Relaxed crystal structures

MgCo2Si (P4/mmm), relaxed in r2SCAN:
{"group": "P4/mmm", "cell": {"a": 2.782, "c": 6.083}, "sites": [["Mg", "1a", 0, 0, 0], ["Co", "2h", 0.5, 0.5, 0.288], ["Si", "1b", 0, 0, 0.5]]}

FeCoBe2 (P4/mmm), relaxed in r2SCAN:
{"group": "P4/mmm", "cell": {"a": 2.596, "c": 5.355}, "sites": [["Fe", "1a", 0, 0, 0], ["Co", "1b", 0, 0, 0.5], ["Be", "2h", 0.5, 0.5, 0.2812]]}

FeBe (P4/mmm), relaxed in r2SCAN:
{"group": "P4/mmm", "cell": {"a": 2.453, "c": 3.182}, "sites": [["Fe", "1a", 0, 0, 0], ["Be", "1d", 0.5, 0.5, 0.5]]}

FeBe (Pm-3m), no spin, relaxed in r2SCAN:
{"group": "Pm-3m", "cell": {"a": 2.587}, "sites": [["Fe", "1a", 0, 0, 0], ["Be", "1b", 0.5, 0.5, 0.5]]}

Fe2TaAl (P4/mmm), relaxed in r2SCAN:
{"group": "P4/mmm", "cell": {"a": 3.013, "c": 5.807}, "sites": [["Fe", "2g", 0, 0, 0.2548], ["Ta", "1c", 0.5, 0.5, 0], ["Al", "1d", 0.5, 0.5, 0.5]]}
